Relaxed structures from a DFT study of Co on La's site in La2O3 (P-3m1)

They can include metastable forms and reference structures, such as a clean host or a free molecule. Learned potentials proposed many of the starting structures, and made any amorphous part.

A periodic cell (CoLa47O72, net moment 4 μB), relaxed in HSE06:
120
Lattice="0 13.5758 0 11.757 -6.7879 0 0 -6.7879 -12.2783" pbc="T T T"
Co 2.006 -5.68 -11.498
O 5.907 -7.936 -11.433
O 9.832 -7.948 -11.369
O 0.322 -4.707 -11.4
O 3.551 -4.702 -11.373
O 7.811 -4.551 -11.364
O 11.753 -4.492 -11.379
O 1.955 -1.093 -11.442
O 5.852 -1.147 -11.372
O 9.768 -1.148 -11.432
O 7.875 2.237 -11.363
O 3.922 2.302 -11.374
O 1.935 6.074 -11.374
La 7.851 -9.065 -10.742
La 5.802 -5.693 -10.709
La 9.804 -5.664 -10.728
La 0.081 -2.342 -10.735
La 3.846 -2.296 -10.719
La 7.826 -2.275 -10.74
La 5.878 1.132 -10.729
La 9.907 1.101 -10.726
La 1.958 1.152 -10.741
La -0.001 4.601 -10.717
La 3.913 4.608 -10.715
O 9.941 -10.272 -9.285
O 5.731 -3.483 -9.3
O 1.957 3.576 -9.316
O 7.82 -6.795 -9.21
O 9.814 -3.388 -9.221
O 0.007 0.025 -9.201
O 3.904 -0.003 -9.23
O 7.836 -0.022 -9.188
O 5.86 3.406 -9.225
O 4.207 -6.946 -9.132
O 1.958 -3.043 -9.131
O 11.47 -0.165 -9.113
La 1.949 5.681 -7.752
La 9.815 -7.918 -7.708
La 7.825 -4.559 -7.69
La 3.911 -4.525 -7.74
La 11.727 -4.508 -7.699
La 1.957 -1.119 -7.7
La 5.87 -1.128 -7.707
La 9.788 -1.132 -7.689
La 7.854 2.23 -7.698
La 3.945 2.289 -7.701
La 5.884 5.656 -7.693
La 0.003 9.047 -7.738
O 7.786 -2.316 -7.055
O 5.879 1.132 -7.051
O 1.963 1.216 -7.058
O 7.89 4.48 -7.064
O 1.959 7.935 -7.101
O 11.731 -9.057 -7.013
O 9.79 -5.66 -7.04
O 5.875 -5.631 -6.999
O 3.944 -2.268 -7.017
O 9.798 1.156 -6.995
O 0.02 4.511 -7.008
O 3.891 4.517 -7.018
O 9.777 -7.92 -5.268
O 3.907 -4.534 -5.257
O 5.902 -1.131 -5.274
O 1.954 5.7 -5.287
O 0.01 9.041 -5.255
O 7.833 -4.539 -5.23
O 11.743 -4.53 -5.236
O 1.959 -1.105 -5.224
O 9.776 -1.134 -5.212
O 3.934 2.264 -5.244
O 7.84 2.253 -5.238
O 5.897 5.653 -5.221
La 11.741 -9.05 -4.617
La 5.862 -5.654 -4.589
La 9.79 -5.674 -4.589
La 3.938 -2.26 -4.62
La 7.828 -2.282 -4.596
La 5.885 1.113 -4.599
La 9.809 1.137 -4.587
La 1.962 1.159 -4.636
La 0.017 4.542 -4.612
La 3.895 4.548 -4.62
La 7.846 4.509 -4.603
La 1.959 7.931 -4.61
O 11.697 -6.818 -3.096
O 5.849 -3.369 -3.059
O 3.995 -0.021 -3.109
O 9.817 3.409 -3.06
O 1.973 3.457 -3.138
O 3.905 6.773 -3.053
O 1.96 10.217 -3.058
O 9.802 -3.423 -3.041
O 7.786 0.008 -3.018
O 5.861 3.361 -3.038
O 0.017 6.777 -3.049
O 7.875 6.784 -3.023
La 1.952 -1.16 -1.68
La 3.952 2.287 -1.668
La 11.734 -4.518 -1.637
La 5.879 -1.126 -1.559
La 1.961 5.675 -1.568
La 9.791 5.651 -1.562
La 7.86 -4.545 -1.526
La 9.811 -1.145 -1.533
La 7.815 2.239 -1.524
La 11.753 2.281 -1.532
La 5.867 5.649 -1.534
La 3.922 9.079 -1.53
O 1.975 1.128 -1.165
O 9.848 -5.638 -0.868
O 7.852 -2.279 -0.89
O 3.858 -2.222 -0.862
O 9.798 1.125 -0.884
O 0.008 4.475 -0.889
O 3.916 4.475 -0.873
O 7.819 4.506 -0.89
O 1.962 7.948 -0.895
O 5.876 7.92 -0.884
O 0.052 11.344 -0.869
O 5.815 1.163 -0.847

A periodic cell (CoLa47O72, charge -1, net moment 3 μB), relaxed in HSE06:
120
Lattice="0 13.5758 0 11.757 -6.7879 0 0 -6.7879 -12.2783" pbc="T T T"
Co 1.96 -5.652 -11.532
O 5.902 -7.933 -11.426
O 9.83 -7.939 -11.373
O 0.232 -4.652 -11.422
O 3.688 -4.652 -11.422
O 7.804 -4.551 -11.367
O 5.847 -1.152 -11.373
O 1.96 -1.097 -11.445
O 9.775 -1.145 -11.426
O 7.873 2.237 -11.367
O -0.001 2.306 -11.386
O 3.921 2.306 -11.386
O 1.96 5.929 -11.427
La 7.851 -9.063 -10.738
La 5.77 -5.677 -10.737
La 9.806 -5.654 -10.727
La 0.076 -2.336 -10.745
La 3.844 -2.336 -10.745
La 7.826 -2.275 -10.738
La 5.871 1.134 -10.727
La 9.907 1.111 -10.737
La 1.96 1.154 -10.742
La 0.038 4.623 -10.745
La 3.882 4.623 -10.745
O 9.92 -10.249 -9.274
O 5.757 -3.461 -9.274
O 1.96 3.531 -9.292
O 7.864 -6.817 -9.184
O 9.78 -3.416 -9.201
O 7.813 -0.029 -9.184
O 0.021 0.051 -9.205
O 3.899 0.051 -9.205
O 5.897 3.372 -9.201
O 4.19 -6.947 -9.117
O 1.96 -3.044 -9.132
O 11.487 -0.159 -9.117
La 1.96 5.692 -7.767
La 9.801 -7.92 -7.709
La 7.839 -4.559 -7.701
La 3.918 -4.518 -7.747
La 11.741 -4.51 -7.697
La 1.96 -1.112 -7.698
La 5.876 -1.132 -7.71
La 9.798 -1.135 -7.701
La 7.838 2.229 -7.701
La 3.936 2.277 -7.697
La 5.879 5.653 -7.701
La 0.002 9.058 -7.747
O 7.798 -2.313 -7.054
O 7.879 4.475 -7.054
O 1.96 7.95 -7.111
O 11.737 -9.047 -7.016
O 9.805 -5.663 -7.031
O 5.878 -5.634 -7.012
O 3.94 -2.259 -7.016
O 5.872 1.125 -7.031
O 1.96 1.209 -7.022
O 9.799 1.154 -7.012
O 0.029 4.512 -7.018
O 3.891 4.512 -7.018
O 9.763 -7.93 -5.276
O 3.914 -4.526 -5.27
O 5.913 -1.143 -5.276
O 1.96 5.721 -5.311
O 0.005 9.05 -5.27
O 7.84 -4.544 -5.24
O 11.75 -4.525 -5.219
O 1.96 -1.099 -5.211
O 9.787 -1.132 -5.231
O 7.837 2.244 -5.24
O 3.926 2.263 -5.219
O 5.89 5.655 -5.231
La 11.737 -9.038 -4.613
La 5.867 -5.653 -4.602
La 9.798 -5.685 -4.591
La 3.94 -2.251 -4.613
La 7.845 -2.288 -4.606
La 5.879 1.103 -4.591
La 9.81 1.135 -4.602
La 1.96 1.158 -4.595
La 7.832 4.5 -4.606
La 0.035 4.55 -4.618
La 3.885 4.55 -4.618
La 1.96 7.95 -4.623
O 1.96 3.54 -3.172
O 11.632 -6.845 -3.133
O 5.876 -3.39 -3.066
O 4.045 -0.058 -3.133
O 9.801 3.397 -3.066
O 0.014 6.795 -3.064
O 3.906 6.795 -3.064
O 1.96 10.191 -3.072
O 9.787 -3.409 -3.042
O 7.821 -0.009 -3.028
O 5.889 3.378 -3.041
O 7.856 6.779 -3.028
La 11.721 -4.505 -1.626
La 1.96 -1.156 -1.634
La 5.891 -1.136 -1.57
La 3.956 2.283 -1.626
La 1.96 5.681 -1.579
La 9.786 5.652 -1.57
La 7.851 -4.542 -1.534
La 9.804 -1.137 -1.541
La 7.825 2.245 -1.534
La 11.754 2.279 -1.543
La 5.873 5.65 -1.541
La 3.923 9.067 -1.543
O 1.96 1.143 -1.322
O 9.831 -5.646 -0.884
O 7.857 -2.281 -0.885
O 3.891 -2.239 -0.901
O 5.845 1.142 -0.884
O 9.801 1.129 -0.883
O 0.006 4.498 -0.904
O 3.914 4.498 -0.904
O 7.819 4.507 -0.885
O 5.876 7.917 -0.883
O 1.96 7.952 -0.898
O 0.029 11.337 -0.901

A periodic cell (CoLa47O72, charge -2, net moment 2 μB), relaxed in HSE06:
120
Lattice="0 13.5758 0 11.757 -6.7879 0 0 -6.7879 -12.2783" pbc="T T T"
O 11.671 -11.25 -11.505
O 5.949 -7.957 -11.392
O 9.827 -7.919 -11.372
O 3.838 -4.583 -11.396
O 7.846 -4.533 -11.375
O 5.847 -1.153 -11.373
O 9.775 -1.154 -11.409
O 1.971 -1.086 -11.436
O 7.86 2.23 -11.367
O 0.004 2.31 -11.401
O 3.929 2.263 -11.4
O 1.978 5.77 -11.405
Co 2.857 -6.166 -10.997
La 0.066 -2.306 -10.76
La 9.889 1.116 -10.754
La 7.883 -9.082 -10.731
La 5.875 -5.694 -10.727
La 9.831 -5.64 -10.723
La 3.849 -2.305 -10.731
La 7.827 -2.271 -10.728
La 5.871 1.117 -10.722
La 1.955 1.159 -10.731
La 3.949 4.539 -10.734
La 0.023 4.599 -10.733
O 1.957 3.449 -9.263
O 9.842 -10.195 -9.199
O 4.082 -6.89 -9.215
O 7.848 -6.784 -9.192
O 5.824 -3.419 -9.222
O 9.787 -3.414 -9.207
O 7.778 -0.032 -9.165
O 0.012 0.098 -9.206
O 3.899 0.051 -9.199
O 5.866 3.368 -9.223
O 1.969 -3.035 -9.106
O 11.505 -0.16 -9.091
La 3.901 -4.476 -7.752
La 11.752 2.298 -7.757
La 1.924 5.714 -7.786
La 9.778 -7.924 -7.713
La 7.836 -4.547 -7.693
La 11.753 -4.522 -7.67
La 1.961 -1.095 -7.67
La 5.894 -1.13 -7.698
La 9.806 -1.127 -7.691
La 7.828 2.239 -7.696
La 3.903 2.266 -7.67
La 5.85 5.658 -7.711
O 3.875 4.526 -7.054
O 7.814 4.497 -7.072
O 1.953 7.978 -7.123
O 11.735 -9.016 -7.02
O 9.801 -5.661 -7.019
O 5.852 -5.642 -7.047
O 7.825 -2.309 -7.038
O 3.937 -2.237 -7.002
O 5.859 1.136 -7.016
O 1.951 1.2 -7.003
O 9.793 1.165 -7.021
O 0.024 4.509 -7.012
O 1.951 5.76 -5.362
O 9.722 -7.949 -5.316
O 3.912 -4.511 -5.276
O 5.938 -1.146 -5.285
O 5.863 5.661 -5.268
O 0.001 9.072 -5.294
O 7.821 -4.547 -5.245
O 11.754 -4.527 -5.171
O 1.966 -1.077 -5.166
O 9.791 -1.116 -5.228
O 3.902 2.26 -5.182
O 7.835 2.257 -5.241
La 11.723 -9.007 -4.601
La 5.855 -5.657 -4.612
La 9.792 -5.704 -4.579
La 7.859 -2.288 -4.601
La 3.951 -2.232 -4.588
La 5.873 1.101 -4.576
La 9.817 1.15 -4.606
La 7.799 4.517 -4.615
La 0.049 4.565 -4.603
La 3.851 4.56 -4.621
La 1.946 7.969 -4.642
La 1.942 1.167 -4.478
O 11.484 -6.945 -3.193
O 1.968 3.724 -3.229
O 5.888 -3.406 -3.067
O 4.183 -0.132 -3.122
O 9.801 3.395 -3.064
O 7.804 6.745 -3.076
O 3.911 6.801 -3.078
O 0.024 6.854 -3.107
O 9.768 -3.402 -3.028
O 7.846 -0.005 -3.029
O 5.881 3.376 -3.024
O 1.967 10.207 -3.048
O 1.931 1.166 -1.838
La 5.903 -1.137 -1.553
La 9.783 5.632 -1.577
La 1.974 5.698 -1.59
La 0.013 9.082 -1.554
La 3.926 9.055 -1.556
La 7.836 -4.543 -1.545
La 11.686 -4.48 -1.544
La 1.991 -1.138 -1.549
La 9.796 -1.121 -1.55
La 3.958 2.253 -1.543
La 7.844 2.254 -1.546
La 5.868 5.634 -1.545
O 9.776 -5.692 -0.924
O 3.931 -2.273 -0.886
O 7.878 -2.292 -0.88
O 5.899 1.132 -0.869
O 9.817 1.139 -0.889
O 3.906 4.495 -0.891
O 7.808 4.505 -0.881
O 0.017 4.574 -0.946
O 5.877 7.902 -0.888
O 1.961 7.966 -0.9
O 0.032 11.35 -0.889

A periodic cell (CoLa47O72, net moment 4 μB), relaxed in DD-r2SCAN (22.5% exact exchange):
120
Lattice="0 13.59 0 11.7693 -6.795 0 0 -6.795 -12.2225" pbc="T T T"
O 5.907 -7.94 -11.375
Co 2.008 -5.687 -11.425
O 1.958 -1.101 -11.381
O 9.785 -1.146 -11.375
O 9.842 -7.953 -11.313
O 0.329 -4.716 -11.33
O 3.551 -4.711 -11.305
O 7.819 -4.554 -11.308
O 11.765 -4.496 -11.319
O 5.857 -1.147 -11.315
O 7.883 2.241 -11.307
O 3.926 2.303 -11.314
O 1.938 6.085 -11.307
La 7.858 -9.071 -10.683
La 5.811 -5.696 -10.656
La 9.812 -5.67 -10.673
La 0.077 -2.341 -10.679
La 3.854 -2.299 -10.664
La 7.836 -2.274 -10.681
La 5.887 1.134 -10.673
La 9.914 1.104 -10.671
La 1.96 1.15 -10.68
La 0.001 4.606 -10.663
La 3.916 4.611 -10.662
O 5.754 -3.475 -9.254
O 1.959 3.558 -9.265
O 9.933 -10.27 -9.239
O 7.821 -6.801 -9.175
O 9.824 -3.382 -9.182
O 0.012 0.011 -9.165
O 3.905 -0.01 -9.187
O 7.856 -0.018 -9.157
O 5.866 3.418 -9.186
O 4.188 -6.941 -9.079
O 1.961 -3.074 -9.074
O 11.503 -0.153 -9.061
La 9.826 -7.929 -7.679
La 7.831 -4.558 -7.664
La 3.907 -4.535 -7.715
La 11.744 -4.51 -7.67
La 1.959 -1.123 -7.663
La 5.874 -1.131 -7.679
La 9.799 -1.131 -7.654
La 7.866 2.238 -7.671
La 3.945 2.292 -7.673
La 1.952 5.695 -7.724
La 5.889 5.664 -7.658
La 0.012 9.051 -7.714
O 1.961 7.941 -7.056
O 11.743 -9.068 -6.984
O 9.802 -5.664 -7.02
O 5.883 -5.635 -6.973
O 3.95 -2.272 -6.988
O 7.796 -2.313 -7.026
O 5.886 1.135 -7.03
O 1.964 1.212 -7.027
O 9.808 1.159 -6.969
O 0.021 4.516 -6.979
O 3.896 4.521 -6.989
O 7.896 4.49 -7.032
O 1.957 5.702 -5.253
O 9.79 -7.926 -5.237
O 3.912 -4.539 -5.228
O 7.843 -4.541 -5.204
O 11.756 -4.534 -5.209
O 1.961 -1.11 -5.191
O 5.906 -1.13 -5.244
O 9.788 -1.133 -5.184
O 3.937 2.266 -5.214
O 7.848 2.258 -5.212
O 5.901 5.661 -5.193
O 0.01 9.05 -5.226
La 11.752 -9.064 -4.591
La 5.87 -5.657 -4.562
La 9.8 -5.677 -4.568
La 3.943 -2.267 -4.593
La 7.838 -2.281 -4.568
La 5.893 1.117 -4.578
La 9.818 1.14 -4.561
La 1.963 1.157 -4.605
La 0.016 4.546 -4.584
La 7.853 4.516 -4.573
La 3.902 4.552 -4.593
La 1.961 7.939 -4.578
O 11.72 -6.817 -3.076
O 3.988 -0.017 -3.087
O 1.972 3.45 -3.112
O 5.858 -3.374 -3.044
O 9.81 -3.42 -3.031
O 7.799 0.009 -3.008
O 5.874 3.372 -3.03
O 9.825 3.413 -3.044
O 0.015 6.785 -3.03
O 3.911 6.781 -3.033
O 7.879 6.793 -3.012
O 1.963 10.217 -3.044
La 1.955 -1.155 -1.674
La 3.95 2.285 -1.662
La 11.753 -4.525 -1.63
La 5.883 -1.126 -1.556
La 1.963 5.677 -1.562
La 9.804 5.66 -1.558
La 7.867 -4.546 -1.525
La 9.82 -1.144 -1.532
La 7.825 2.246 -1.523
La 11.767 2.282 -1.529
La 5.874 5.656 -1.533
La 3.924 9.085 -1.526
O 1.978 1.129 -1.143
O 9.859 -5.641 -0.867
O 7.857 -2.277 -0.89
O 3.861 -2.224 -0.86
O 9.808 1.128 -0.882
O 0.007 4.478 -0.885
O 3.921 4.477 -0.87
O 7.831 4.515 -0.889
O 5.883 7.93 -0.882
O 1.964 7.952 -0.89
O 0.055 11.356 -0.868
O 5.821 1.166 -0.847

A periodic cell (CoLa47O72, charge -1, net moment 3 μB), relaxed in DD-r2SCAN (22.5% exact exchange):
120
Lattice="0 13.59 0 11.7693 -6.795 0 0 -6.795 -12.2225" pbc="T T T"
O 5.902 -7.937 -11.369
Co 1.962 -5.657 -11.446
O 1.962 -1.104 -11.383
O 9.79 -1.142 -11.369
O 1.962 5.936 -11.352
O 9.839 -7.944 -11.317
O 0.232 -4.657 -11.348
O 3.691 -4.657 -11.348
O 7.814 -4.551 -11.312
O 5.854 -1.149 -11.317
O 7.878 2.244 -11.312
O -0.001 2.307 -11.326
O 3.924 2.307 -11.326
La 7.856 -9.068 -10.679
La 5.781 -5.68 -10.681
La 9.814 -5.659 -10.672
La 0.07 -2.334 -10.687
La 3.853 -2.334 -10.687
La 7.837 -2.273 -10.679
La 5.879 1.136 -10.672
La 9.911 1.115 -10.681
La 1.962 1.152 -10.681
La 0.035 4.625 -10.687
La 3.888 4.625 -10.687
O 9.909 -10.247 -9.226
O 7.858 -6.817 -9.152
O 5.783 -3.452 -9.226
O 9.796 -3.404 -9.165
O 0.021 0.035 -9.165
O 3.902 0.035 -9.165
O 7.834 -0.022 -9.152
O 5.896 3.391 -9.165
O 1.962 3.511 -9.237
O 4.175 -6.94 -9.062
O 1.962 -3.076 -9.073
O 11.518 -0.145 -9.062
La 9.814 -7.929 -7.679
La 7.841 -4.556 -7.673
La 3.911 -4.529 -7.724
La 11.758 -4.511 -7.666
La 1.962 -1.116 -7.66
La 5.878 -1.134 -7.679
La 9.808 -1.133 -7.665
La 7.851 2.239 -7.673
La 3.935 2.284 -7.666
La 1.962 5.705 -7.738
La 5.884 5.662 -7.665
La 0.012 9.061 -7.724
O 1.962 7.954 -7.065
O 11.747 -9.058 -6.986
O 9.814 -5.665 -7.01
O 5.884 -5.636 -6.984
O 3.945 -2.263 -6.986
O 7.807 -2.308 -7.023
O 5.879 1.13 -7.01
O 1.962 1.204 -6.992
O 9.808 1.159 -6.984
O 0.028 4.518 -6.988
O 3.895 4.518 -6.988
O 7.886 4.487 -7.023
O 1.962 5.721 -5.273
O 9.778 -7.934 -5.243
O 3.917 -4.532 -5.24
O 7.847 -4.543 -5.214
O 11.763 -4.529 -5.192
O 1.962 -1.105 -5.181
O 5.914 -1.139 -5.243
O 9.798 -1.13 -5.202
O 3.929 2.266 -5.192
O 7.845 2.252 -5.214
O 5.895 5.665 -5.202
O 0.006 9.058 -5.24
La 11.75 -9.053 -4.585
La 5.873 -5.655 -4.574
La 9.807 -5.684 -4.568
La 3.942 -2.258 -4.585
La 7.852 -2.284 -4.577
La 5.886 1.111 -4.568
La 9.819 1.14 -4.574
La 1.962 1.156 -4.561
La 7.841 4.511 -4.577
La 0.03 4.554 -4.589
La 3.893 4.554 -4.589
La 1.962 7.955 -4.59
O 11.663 -6.841 -3.107
O 5.88 -3.392 -3.052
O 4.029 -0.046 -3.107
O 9.812 3.403 -3.052
O 1.962 3.523 -3.14
O 1.962 10.195 -3.055
O 9.797 -3.406 -3.034
O 7.83 -0.004 -3.019
O 5.896 3.389 -3.034
O 0.011 6.801 -3.044
O 3.912 6.801 -3.044
O 7.863 6.791 -3.019
La 11.741 -4.513 -1.617
La 1.962 -1.149 -1.625
La 5.894 -1.133 -1.565
La 3.952 2.282 -1.617
La 1.962 5.684 -1.571
La 9.799 5.662 -1.565
La 7.858 -4.543 -1.532
La 9.814 -1.136 -1.539
La 7.834 2.252 -1.532
La 11.768 2.281 -1.538
La 5.878 5.659 -1.539
La 3.925 9.076 -1.538
O 1.962 1.144 -1.283
O 9.841 -5.648 -0.883
O 7.862 -2.278 -0.886
O 3.893 -2.241 -0.896
O 5.852 1.147 -0.883
O 9.81 1.133 -0.882
O 0.004 4.503 -0.899
O 3.919 4.503 -0.899
O 7.831 4.517 -0.886
O 5.882 7.928 -0.882
O 1.962 7.956 -0.893
O 0.03 11.349 -0.897

A periodic cell (CoLa47O72, charge -2, net moment 2 μB), relaxed in DD-r2SCAN (22.5% exact exchange):
120
Lattice="0 13.59 0 11.7693 -6.795 0 0 -6.795 -12.2225" pbc="T T T"
O 11.695 -11.271 -11.442
O 9.792 -1.158 -11.358
O 1.977 -1.094 -11.379
O 5.952 -7.963 -11.337
O 9.84 -7.931 -11.321
O 3.843 -4.589 -11.331
O 7.858 -4.541 -11.323
O 5.86 -1.154 -11.319
O 7.87 2.233 -11.317
O 0.007 2.304 -11.343
O 3.938 2.263 -11.342
O 1.981 5.771 -11.337
Co 2.83 -6.157 -10.991
La 7.892 -9.091 -10.678
La 5.886 -5.699 -10.675
La 9.842 -5.653 -10.671
La 0.067 -2.313 -10.705
La 3.862 -2.307 -10.677
La 7.84 -2.275 -10.674
La 5.885 1.117 -10.669
La 9.9 1.114 -10.7
La 1.962 1.154 -10.675
La 3.955 4.54 -10.68
La 0.024 4.596 -10.678
O 9.848 -10.207 -9.164
O 4.085 -6.894 -9.156
O 7.86 -6.793 -9.16
O 5.848 -3.423 -9.188
O 9.806 -3.412 -9.169
O 3.907 0.034 -9.161
O 0.017 0.077 -9.164
O 1.965 3.436 -9.217
O 5.879 3.375 -9.185
O 1.97 -3.067 -9.058
O 7.804 -0.032 -9.135
O 11.531 -0.15 -9.046
La 1.937 5.72 -7.762
La 9.799 -7.936 -7.684
La 7.848 -4.552 -7.665
La 3.902 -4.497 -7.736
La 5.9 -1.138 -7.672
La 9.82 -1.13 -7.66
La 7.846 2.241 -7.67
La 5.862 5.662 -7.682
La 0.01 9.082 -7.739
La 1.966 -1.104 -7.638
La 0.004 2.267 -7.64
La 3.91 2.265 -7.642
O 1.961 7.976 -7.085
O 11.751 -9.035 -6.993
O 9.817 -5.668 -6.996
O 5.868 -5.649 -7.022
O 7.837 -2.311 -7.011
O 3.947 -2.25 -6.981
O 5.872 1.133 -6.997
O 1.958 1.192 -6.974
O 9.808 1.163 -6.995
O 0.029 4.511 -6.987
O 3.887 4.524 -7.027
O 7.832 4.501 -7.043
O 9.743 -7.957 -5.283
O 3.921 -4.524 -5.253
O 5.942 -1.149 -5.258
O 1.96 5.754 -5.328
O 0.007 9.073 -5.267
O 7.837 -4.552 -5.218
O 9.808 -1.121 -5.201
O 3.912 2.257 -5.162
O 7.848 2.258 -5.217
O 5.875 5.665 -5.241
O 1.973 -1.089 -5.146
O 0.003 2.26 -5.149
La 11.743 -9.028 -4.578
La 5.867 -5.664 -4.59
La 9.808 -5.707 -4.555
La 7.869 -2.29 -4.574
La 3.958 -2.245 -4.568
La 5.884 1.101 -4.555
La 9.831 1.15 -4.583
La 7.815 4.52 -4.59
La 0.052 4.563 -4.578
La 3.866 4.556 -4.595
La 1.955 7.969 -4.614
La 1.95 1.159 -4.451
O 11.53 -6.943 -3.169
O 1.979 3.693 -3.2
O 5.893 -3.41 -3.056
O 4.166 -0.123 -3.107
O 9.815 3.395 -3.055
O 0.027 6.849 -3.086
O 3.921 6.804 -3.063
O 7.819 6.755 -3.063
O 9.784 -3.404 -3.025
O 7.853 -0.007 -3.024
O 5.889 3.383 -3.024
O 1.973 10.208 -3.041
O 1.938 1.162 -1.796
La 5.908 -1.139 -1.55
La 9.813 -1.126 -1.552
La 9.799 5.637 -1.574
La 1.98 5.698 -1.584
La 0.017 9.085 -1.553
La 3.933 9.061 -1.555
La 7.848 -4.549 -1.547
La 11.71 -4.493 -1.541
La 1.993 -1.14 -1.549
La 3.959 2.255 -1.544
La 7.856 2.254 -1.548
La 5.878 5.64 -1.546
O 9.789 -5.699 -0.927
O 3.935 -2.279 -0.885
O 7.886 -2.294 -0.885
O 5.908 1.134 -0.872
O 9.829 1.137 -0.893
O 3.917 4.5 -0.889
O 7.821 4.507 -0.886
O 0.021 4.573 -0.944
O 5.887 7.91 -0.89
O 1.967 7.969 -0.899
O 0.034 11.353 -0.888

A periodic cell (CoLa47O72, net moment 4 μB), relaxed in r2SCAN:
120
Lattice="0 13.632 0 11.8057 -6.816 0 0 -6.816 -12.2535" pbc="T T T"
Co 2.018 -5.706 -11.459
O 5.926 -7.965 -11.402
O 0.322 -4.726 -11.362
O 1.964 -1.104 -11.41
O 9.815 -1.15 -11.403
O 9.873 -7.979 -11.341
O 3.565 -4.722 -11.335
O 7.844 -4.569 -11.335
O 11.801 -4.511 -11.349
O 5.877 -1.149 -11.343
O 7.908 2.247 -11.335
O 3.939 2.311 -11.343
O 1.942 6.099 -11.336
La 7.883 -9.101 -10.708
La 5.83 -5.715 -10.68
La 9.844 -5.688 -10.698
La 0.078 -2.35 -10.706
La 3.867 -2.302 -10.689
La 7.86 -2.282 -10.706
La 11.804 -2.2 -10.688
La 5.905 1.138 -10.698
La 9.947 1.108 -10.698
La 1.966 1.154 -10.705
La 3.93 4.624 -10.686
O 9.965 -10.302 -9.262
O 5.77 -3.487 -9.279
O 1.964 3.571 -9.291
O 7.845 -6.821 -9.197
O 9.858 -3.393 -9.207
O 0.013 0.013 -9.186
O 3.916 -0.011 -9.213
O 7.88 -0.019 -9.176
O 5.882 3.429 -9.21
O 4.204 -6.963 -9.101
O 1.968 -3.079 -9.096
O 11.537 -0.156 -9.082
La 9.857 -7.954 -7.701
La 7.855 -4.574 -7.684
La 3.918 -4.548 -7.738
La 11.781 -4.524 -7.69
La 1.965 -1.125 -7.684
La 5.894 -1.135 -7.7
La 9.83 -1.135 -7.675
La 7.891 2.243 -7.693
La 3.957 2.3 -7.693
La 1.957 5.715 -7.748
La 5.907 5.681 -7.678
La 0.013 9.08 -7.738
O 7.92 4.503 -7.051
O 1.967 7.967 -7.077
O 11.779 -9.096 -7.002
O 5.9 -5.652 -6.991
O 9.832 -5.682 -7.037
O 3.963 -2.278 -7.006
O 7.821 -2.322 -7.044
O 5.903 1.138 -7.049
O 1.971 1.217 -7.043
O 9.84 1.163 -6.986
O 0.022 4.529 -6.996
O 3.906 4.535 -7.008
O 9.819 -7.952 -5.252
O 5.927 -1.135 -5.259
O 1.963 5.722 -5.269
O 3.924 -4.552 -5.242
O 7.867 -4.557 -5.217
O 11.793 -4.549 -5.22
O 1.968 -1.112 -5.203
O 9.818 -1.136 -5.195
O 3.949 2.274 -5.227
O 7.872 2.264 -5.226
O 5.919 5.678 -5.205
O 0.011 9.079 -5.24
La 11.788 -9.091 -4.601
La 5.887 -5.675 -4.572
La 9.83 -5.696 -4.576
La 3.956 -2.273 -4.604
La 7.863 -2.29 -4.577
La 5.911 1.119 -4.587
La 9.85 1.145 -4.571
La 1.97 1.162 -4.612
La 7.877 4.529 -4.584
La 0.017 4.561 -4.593
La 3.911 4.567 -4.603
La 1.967 7.965 -4.589
O 11.75 -6.843 -3.085
O 5.876 -3.384 -3.051
O 4.008 -0.019 -3.097
O 9.855 3.423 -3.052
O 1.981 3.468 -3.124
O 9.837 -3.431 -3.037
O 7.821 0.008 -3.012
O 5.891 3.38 -3.033
O 0.017 6.808 -3.038
O 3.922 6.803 -3.041
O 7.904 6.812 -3.018
O 1.969 10.251 -3.049
La 1.961 -1.161 -1.679
La 3.965 2.294 -1.666
La 11.786 -4.539 -1.632
La 5.902 -1.13 -1.561
La 1.97 5.697 -1.568
La 9.833 5.676 -1.564
La 7.891 -4.561 -1.531
La 9.85 -1.148 -1.538
La 7.849 2.252 -1.528
La 11.803 2.288 -1.535
La 5.893 5.674 -1.539
La 3.936 9.114 -1.532
O 1.984 1.133 -1.164
O 9.888 -5.661 -0.87
O 7.882 -2.285 -0.89
O 3.873 -2.231 -0.861
O 9.838 1.131 -0.885
O 0.007 4.495 -0.889
O 3.934 4.492 -0.871
O 7.855 4.527 -0.889
O 1.97 7.978 -0.891
O 5.901 7.954 -0.884
O 0.054 11.391 -0.869
O 5.839 1.169 -0.846
